Relaxed crystal structures

Be2Ge2As3P (C2), relaxed in HSE06:
{"group": "C2", "cell": {"a": 11.97, "b": 5.345, "c": 5.334, "beta": 116.41}, "sites": [["Be", "4c", 0.1216, 0, 0.8629], ["Ge", "4c", 0.1235, 0.4864, 0.379], ["As", "2a", 0, 0.7702, 0], ["As", "4c", 0.2501, 0.2427, 0.2193], ["P", "2b", 0, 0.2184, 0.5]]}
